Relaxed surfaces of ScAuCu (Cmcm)

Miller indices refer to the conventional cell with roughly a = 4.2 Å, b = 9.6 Å, c = 5.3 Å. A slab's termination, or an adsorbate's site, needn't be the most stable one. Unless it was free, the lattice is the bulk crystal's, which may come from another functional.

A (130) slab (10 Au, 10 Cu and 10 Sc atoms), relaxed in r2SCAN+rVV10:
30
Lattice="5.2081 0 0 0 7.8872 0 0 0 25.8453" pbc="T T F"
Au 1.302 4.734 7.514
Sc 1.302 1.9 7.735
Cu 2.67 6.895 8.122
Cu 5.143 6.895 8.122
Sc 3.906 4.147 8.266
Au 3.906 1.325 8.396
Au 1.302 0.313 10.002
Sc 1.302 5.429 10.128
Cu 0.015 2.605 10.351
Cu 2.589 2.605 10.351
Sc 3.906 7.609 10.769
Au 3.906 4.833 10.923
Au 1.302 3.751 12.411
Sc 1.302 0.993 12.646
Cu 0 6.034 12.923
Cu 2.604 6.034 12.923
Sc 3.906 3.189 13.199
Au 3.906 0.431 13.434
Au 1.302 7.236 14.922
Sc 1.302 4.46 15.076
Cu 2.619 1.577 15.494
Cu 5.194 1.577 15.494
Sc 3.906 6.64 15.717
Au 3.906 3.869 15.844
Au 1.302 2.857 17.45
Sc 1.302 0.035 17.579
Cu 0.066 5.174 17.723
Cu 2.539 5.174 17.723
Sc 3.906 2.282 18.111
Au 3.906 7.335 18.331

A (010) slab (6 Au, 6 Cu and 6 Sc atoms), relaxed in r2SCAN+rVV10 with the first 6 atoms held:
18
Lattice="4.2779 0 0 0 5.2081 0 0 0 27.7414" pbc="T T F"
Cu 2.139 0 12.036
Cu 2.139 2.604 12.036
Au 0 3.906 12.953
Sc 0 1.302 13.948
Sc 2.139 3.906 14.71
Au 2.139 1.302 15.705
Cu 0 0.092 7.849
Cu 0 2.512 7.849
Au 2.139 3.906 8.287
Sc 2.139 1.302 9.314
Sc 0 3.906 10.153
Au 0 1.302 11.136
Cu 0 0.007 16.639
Cu 0 2.597 16.639
Au 2.139 3.906 17.574
Sc 2.139 1.302 18.486
Sc 0 3.906 19.245
Au 0 1.302 20.228

A (021) slab (20 Au, 20 Cu and 20 Sc atoms), relaxed in r2SCAN+rVV10:
60
Lattice="7.2616 0 0 -2.5202 8.1762 0 0 0 32.1093" pbc="T T F"
Cu 0.328 0.1 7.81
Sc 1.561 2.674 8.157
Sc 0.271 6.837 8.151
Au 6.242 1.958 8.982
Au 5.003 5.981 8.982
Au 2.026 5.096 9.237
Au 3.336 1.028 9.305
Cu 2.924 7.603 9.327
Cu 4.175 3.534 9.441
Sc 0.822 0.249 10.337
Sc -0.453 4.339 10.302
Cu 2.216 2.924 10.901
Cu 1.005 7.018 10.89
Sc 5.029 1.552 11.469
Sc 3.751 5.632 11.451
Au 2.563 0.789 12.488
Au 1.282 4.873 12.462
Cu 0.406 2.361 12.633
Cu -0.851 6.455 12.607
Au 5.535 3.949 12.759
Au 4.269 8.025 12.768
Sc 3.046 3.19 13.768
Sc 1.787 7.253 13.772
Cu 5.8 1.789 14.333
Cu 4.542 5.875 14.33
Sc 1.29 0.398 14.912
Sc 0.032 4.485 14.909
Au 4.809 3.719 15.893
Au 3.549 7.81 15.893
Cu 3.923 1.209 16.049
Cu 2.666 5.299 16.061
Au 1.781 2.788 16.216
Au 0.52 6.874 16.217
Sc 6.558 2.022 17.2
Sc 5.299 6.109 17.197
Cu 2.047 0.633 17.78
Cu 0.79 4.718 17.776
Sc 3.544 3.318 18.341
Sc 2.282 7.431 18.337
Au -0.199 6.658 19.342
Au 1.055 2.559 19.351
Cu 0.179 0.053 19.502
Cu -1.078 4.147 19.477
Au 5.308 1.635 19.648
Au 4.026 5.719 19.621
Sc 1.561 4.956 20.64
Sc 2.839 0.876 20.659
Cu 4.373 3.584 21.208
Cu 3.064 7.665 21.219
Sc -0.219 2.169 21.807
Sc -1.494 6.259 21.773
Cu 2.414 2.974 22.668
Au 3.253 5.479 22.804
Cu 1.146 7.08 22.782
Au 4.563 1.412 22.872
Au 1.587 0.526 23.127
Au 0.348 4.549 23.127
Sc 5.029 3.834 23.952
Sc 3.798 7.846 23.959
Cu -1 6.408 24.299
